Relaxed point defects in SiBe2C2 (P42/nmc)

Each is one defect in a periodic cell, named by the atoms that it adds and removes. Nearby atoms may have rearranged, and its site needn't be the most stable one. Unless it was free, the lattice is the bulk crystal's, which may come from another functional.

Li in place of one Be atom (Be79C80LiSi40, charge -1), loosely relaxed in r2SCAN:
200
Lattice="9.14 3.0467 8.8335 3.0467 -9.14 8.8335 9.14 3.0467 -8.8335" pbc="T T T"
Si 9.14 3.047 -8.803
Li 9.14 3.047 -6.426
C 10.776 3.046 -5.51
Si 10.659 -1.519 -4.418
Si 7.604 1.542 -4.426
Si 10.672 1.541 -4.428
C 9.135 -1.522 -3.282
C 6.081 1.518 -3.268
C 9.139 1.526 -3.286
C 12.196 1.52 -3.271
Be 6.087 -0.002 -2.41
Be 9.138 0.005 -2.423
Be 12.189 0 -2.412
Be 12.193 3.047 -2.415
Be 7.619 -1.523 -2.003
Be 10.659 -1.519 -2.009
Be 4.573 1.521 -2
Be 7.615 1.523 -2.01
Be 10.664 1.525 -2.011
Be 13.706 1.523 -2.003
C 10.66 -3.04 -1.146
C 4.567 -0.002 -1.131
C 7.618 0 -1.135
C 10.665 0.003 -1.139
C 13.714 0.001 -1.135
C 10.664 3.048 -1.138
C 13.714 3.047 -1.133
Si 6.094 -3.046 -0.002
Si 9.145 -3.047 -0.001
Si 12.19 -3.032 -0.01
Si 3.043 0 0.005
Si 6.094 0 -0.001
Si 9.144 0.002 -0.002
Si 12.188 0.006 0.001
Si 15.234 0 0.003
Si 9.14 3.047 -0.004
Si 12.186 3.048 -0.002
Si 15.235 3.05 0.002
C 9.134 -4.568 1.137
C 12.188 -4.522 1.102
C 3.053 -1.524 1.136
C 6.1 -1.525 1.134
C 9.145 -1.524 1.134
C 12.189 -1.513 1.132
C 15.234 -1.525 1.137
C 6.101 1.523 1.134
C 9.144 1.525 1.135
C 12.187 1.529 1.137
C 15.233 1.525 1.137
C 18.279 4.522 1.102
C 15.225 4.572 1.138
Be 7.609 -4.57 2.003
Be 10.67 -4.603 1.998
Be 13.706 -4.604 1.997
Be 1.516 -1.489 1.997
Be 4.578 -1.522 2.003
Be 7.624 -1.53 2.001
Be 10.671 -1.537 2.003
Be 13.709 -1.535 2.005
Be 4.58 1.521 2.004
Be 7.623 1.523 2.004
Be 10.665 1.523 2.006
Be 13.711 1.527 2.006
Be 16.758 1.536 2.005
Be 16.761 4.603 1.998
Be 9.103 -6.094 2.439
Be 9.147 -3.061 2.416
Be 12.191 -3.093 2.408
Be 15.232 -3.06 2.416
Be 3.039 -3.032 2.415
Be 6.093 -3.047 2.414
Be 3.084 0 2.438
Be 6.111 -0.002 2.413
Be 9.149 -0.006 2.412
Be 12.19 -0.006 2.41
Be 15.234 0 2.415
Be 9.14 3.046 2.413
Be 12.184 3.047 2.414
Be 15.235 3.059 2.416
Be 18.277 3.093 2.407
C 7.578 -6.092 3.285
C 10.551 -6.093 3.325
C 1.521 -3.049 3.283
C 4.569 -3.046 3.279
C 7.617 -3.047 3.279
C 10.666 -3.044 3.283
C 13.715 -3.045 3.285
C 4.608 -0.001 3.284
C 7.63 -0.001 3.281
C 10.668 0 3.283
C 13.711 0.001 3.284
C 16.756 0 3.284
C 10.661 3.048 3.283
C 16.753 3.047 3.285
C 13.707 3.05 3.282
Si 7.612 -7.615 4.421
Si 4.565 -4.569 4.416
Si 7.613 -4.57 4.42
Si 10.654 -4.587 4.406
Si 13.721 -4.588 4.405
Si 4.573 -1.523 4.42
Si 7.622 -1.524 4.416
Si 10.668 -1.528 4.415
Si 13.713 -1.528 4.416
Si 16.754 -1.524 4.416
Si 4.574 1.522 4.421
Si 7.62 1.521 4.419
Si 10.667 1.522 4.418
Si 13.712 1.524 4.416
Si 16.753 1.528 4.415
C 6.09 -4.567 5.55
C 12.188 -4.572 5.547
C 6.096 -1.525 5.549
C 6.089 -7.617 5.554
C 3.044 -4.568 5.551
C 9.13 -4.565 5.562
C 15.244 -4.564 5.564
C 9.143 -1.524 5.551
C 12.191 -1.524 5.552
C 15.235 -1.522 5.556
C 18.277 -1.524 5.553
C 6.097 1.525 5.554
C 9.143 1.525 5.554
C 12.189 1.524 5.554
C 15.231 1.522 5.556
Be 3.046 -6.092 6.416
Be 6.088 -6.091 6.419
Be 9.132 -6.093 6.418
Be 12.185 -6.093 6.41
Be 12.188 -3.052 6.411
Be 6.093 -3.046 6.42
Be 9.137 -3.046 6.421
Be 15.238 -3.045 6.423
Be 18.283 -3.046 6.425
Be 6.098 -0.002 6.418
Be 9.14 -0.001 6.416
Be 12.181 -0.002 6.42
Be 15.233 0 6.422
Be 18.284 0.003 6.419
Be 9.139 3.047 6.435
Be 12.183 3.047 6.425
Be 4.571 -7.616 6.836
Be 4.574 -4.567 6.827
Be 7.621 -4.569 6.831
Be 10.663 -4.571 6.822
Be 13.712 -4.569 6.823
Be 16.754 -4.567 6.833
Be 7.613 -1.526 6.826
Be 10.668 -1.527 6.825
Be 13.709 -1.523 6.831
Be 16.759 -1.522 6.834
Be 19.804 -1.523 6.836
Be 7.616 1.523 6.836
Be 10.663 1.523 6.836
Be 13.708 1.522 6.834
C 4.576 -6.086 7.688
C 7.613 -6.093 7.7
C 10.663 -6.094 7.696
C 7.614 -3.047 7.699
C 10.662 -3.049 7.695
C 13.709 -3.046 7.699
C 16.76 -3.044 7.703
C 19.804 -3.047 7.702
C 7.61 -0.007 7.688
C 10.667 -0.007 7.688
C 13.709 -0.001 7.7
C 16.759 0.001 7.7
C 10.662 3.047 7.701
Si 6.093 -6.095 8.835
Si 9.14 -6.094 8.831
Si 9.138 -3.052 8.834
Si 12.183 -3.047 8.832
Si 15.233 -3.046 8.833
Si 18.284 -3.046 8.841
Si 9.137 -0.014 8.823
Si 12.183 0.002 8.833
C 6.102 -7.619 9.97
C 9.14 -4.575 9.97
C 12.183 -4.571 9.968
C 15.226 -4.569 9.968
C 9.137 -1.533 9.965
C 12.182 -1.522 9.967
C 15.227 -1.521 9.968
Be 7.615 -4.573 10.839
Be 10.661 -4.568 10.839
Be 13.703 -4.568 10.838
Be 16.746 -4.567 10.838
Be 10.656 -1.508 10.836
Be 13.702 -1.516 10.835
Be 9.142 -6.095 11.247
Be 9.137 -3.041 11.244
Be 12.178 -3.041 11.245
Be 15.215 -3.045 11.247
C 7.62 -6.097 12.116
C 10.665 -6.095 12.117
C 10.658 -3.047 12.117
C 13.696 -3.046 12.115
Si 10.66 -4.569 13.252
Si 13.706 -4.568 13.253
C 12.183 -4.572 14.388

Li in place of one Be atom (Be79C80LiSi40, charge +1), relaxed in r2SCAN:
200
Lattice="9.14 3.0467 8.8335 3.0467 -9.14 8.8335 9.14 3.0467 -8.8335" pbc="T T T"
Si 9.14 3.044 -8.815
Li 9.14 3.044 -6.472
C 10.771 3.046 -5.504
Si 4.573 1.521 -4.41
Si 7.611 1.53 -4.414
Si 10.672 1.53 -4.414
C 9.14 -1.523 -3.283
C 6.086 1.516 -3.269
C 9.141 1.524 -3.283
C 12.196 1.518 -3.27
Be 6.091 -0.006 -2.415
Be 9.14 0.002 -2.421
Be 12.19 -0.003 -2.41
Be 9.14 3.045 -2.418
Be 12.193 3.046 -2.414
Be 7.619 -1.526 -2.005
Be 10.659 -1.52 -2.008
Be 4.57 1.52 -1.998
Be 7.612 1.521 -2
Be 10.667 1.523 -2
Be 13.71 1.522 -1.997
Be 13.713 4.57 -1.998
C 10.658 -3.041 -1.147
C 4.566 -0.005 -1.134
C 7.615 -0.004 -1.137
C 10.663 0.001 -1.137
C 13.714 0 -1.135
C 10.665 3.046 -1.135
C 13.713 3.047 -1.133
Si 9.143 -3.046 -0.006
Si 12.187 -3.03 -0.016
Si 3.04 -0.003 -0.008
Si 6.091 -0.003 -0.006
Si 9.139 -0.001 -0.004
Si 12.188 0.006 -0.002
Si 9.14 3.045 -0.003
Si 12.189 3.046 -0.003
Si 15.239 3.043 -0.005
C 9.141 -4.572 1.136
C 12.187 -4.525 1.103
C 3.046 -1.525 1.137
C 6.094 -1.526 1.136
C 9.142 -1.526 1.136
C 12.187 -1.512 1.131
C 15.233 -1.526 1.137
C 6.094 1.518 1.135
C 9.141 1.521 1.135
C 12.188 1.526 1.137
C 15.236 1.523 1.138
C 18.28 4.521 1.103
C 15.234 4.569 1.135
Be 7.613 -4.567 2.027
Be 10.668 -4.589 2.036
Be 13.708 -4.588 2.036
Be 1.521 -1.507 2.036
Be 4.576 -1.529 2.027
Be 7.621 -1.529 2.016
Be 10.668 -1.531 2.013
Be 13.706 -1.528 2.014
Be 7.62 1.524 2.016
Be 10.664 1.52 2.013
Be 13.711 1.521 2.014
Be 16.762 1.525 2.014
Be 13.705 4.562 2.028
Be 16.76 4.582 2.037
Be 9.117 -6.098 2.369
Be 9.146 -3.053 2.398
Be 12.189 -3.082 2.388
Be 3.042 -3.044 2.398
Be 6.094 -3.049 2.398
Be 15.23 -3.049 2.399
Be 3.072 0 2.371
Be 6.102 -0.002 2.383
Be 9.143 -0.004 2.397
Be 12.187 -0.006 2.398
Be 15.234 -0.002 2.402
Be 9.141 3.045 2.403
Be 12.187 3.04 2.402
Be 15.238 3.044 2.4
Be 18.281 3.077 2.389
C 7.603 -6.095 3.278
C 10.558 -6.095 3.33
C 7.618 -3.05 3.276
C 1.524 -3.049 3.281
C 4.57 -3.046 3.276
C 10.665 -3.048 3.28
C 13.712 -3.047 3.282
C 4.587 -0.001 3.28
C 7.618 -0.002 3.279
C 10.663 -0.001 3.28
C 13.71 -0.001 3.279
C 16.759 -0.003 3.279
C 10.664 3.046 3.278
C 13.712 3.047 3.279
C 16.758 3.045 3.282
Si 1.523 -4.57 4.415
Si 4.569 -4.571 4.417
Si 7.619 -4.571 4.423
Si 10.656 -4.579 4.42
Si 13.717 -4.577 4.42
Si 16.755 -4.569 4.425
Si 4.568 -1.526 4.423
Si 7.618 -1.526 4.418
Si 10.666 -1.528 4.415
Si 13.708 -1.527 4.416
Si 16.756 -1.525 4.418
Si 7.618 1.523 4.419
Si 10.664 1.523 4.417
Si 13.711 1.521 4.417
Si 16.759 1.523 4.416
C 3.048 -4.57 5.549
C 6.094 -4.569 5.547
C 12.188 -4.574 5.55
C 6.094 -1.527 5.548
C 9.141 -1.526 5.548
C 18.281 -1.525 5.549
C 6.094 -7.618 5.551
C 9.132 -4.567 5.563
C 15.242 -4.566 5.564
C 12.189 -1.527 5.551
C 15.234 -1.524 5.551
C 6.096 1.521 5.551
C 9.142 1.523 5.552
C 12.188 1.522 5.551
C 15.234 1.52 5.551
Be 3.048 -6.093 6.411
Be 6.091 -6.092 6.415
Be 9.135 -6.095 6.419
Be 12.187 -3.052 6.413
Be 6.094 -3.048 6.419
Be 9.137 -3.046 6.422
Be 15.236 -3.045 6.419
Be 18.281 -3.048 6.413
Be 6.097 -0.004 6.416
Be 9.141 -0.003 6.411
Be 12.181 -0.004 6.414
Be 15.234 -0.002 6.415
Be 18.287 0 6.413
Be 9.141 3.045 6.427
Be 12.187 3.045 6.414
Be 4.569 -7.617 6.834
Be 4.575 -4.568 6.828
Be 7.62 -4.57 6.835
Be 10.662 -4.573 6.832
Be 13.716 -4.572 6.833
Be 7.615 -1.528 6.827
Be 10.671 -1.529 6.825
Be 13.71 -1.525 6.83
Be 16.762 -1.523 6.829
Be 19.806 -1.524 6.833
Be 7.621 1.52 6.834
Be 10.664 1.521 6.834
Be 13.707 1.519 6.83
C 4.576 -6.087 7.687
C 7.615 -6.095 7.699
C 10.662 -6.096 7.698
C 10.665 -3.051 7.696
C 7.615 -3.049 7.698
C 13.713 -3.047 7.698
C 16.763 -3.046 7.699
C 19.806 -3.048 7.697
C 7.613 -0.009 7.687
C 10.67 -0.009 7.687
C 13.711 -0.003 7.699
C 16.758 -0.002 7.697
C 10.662 3.046 7.699
Si 6.092 -6.093 8.83
Si 9.14 -6.096 8.832
Si 9.142 -3.055 8.832
Si 6.095 -3.048 8.833
Si 12.189 -3.048 8.828
Si 15.239 -3.047 8.827
Si 18.289 -3.048 8.824
Si 9.142 -0.021 8.818
Si 12.186 -0.003 8.828
Si 15.236 -0.001 8.828
C 6.093 -7.62 9.97
C 9.141 -4.577 9.97
C 12.189 -4.571 9.968
C 15.236 -4.57 9.968
C 9.141 -1.537 9.965
C 12.187 -1.525 9.969
C 15.234 -1.525 9.969
Be 7.617 -4.571 10.846
Be 10.665 -4.57 10.846
Be 10.66 -1.519 10.847
Be 7.623 -7.611 10.86
Be 13.71 -4.574 10.85
Be 13.708 -1.521 10.851
Be 9.142 -6.091 11.235
Be 9.141 -3.045 11.23
Be 12.185 -3.047 11.23
Be 15.226 -3.049 11.216
C 7.616 -6.097 12.111
C 10.664 -6.096 12.112
C 10.665 -3.049 12.113
C 13.71 -3.048 12.111
Si 10.666 -4.572 13.251
Si 13.711 -4.573 13.252
C 12.189 -4.572 14.386
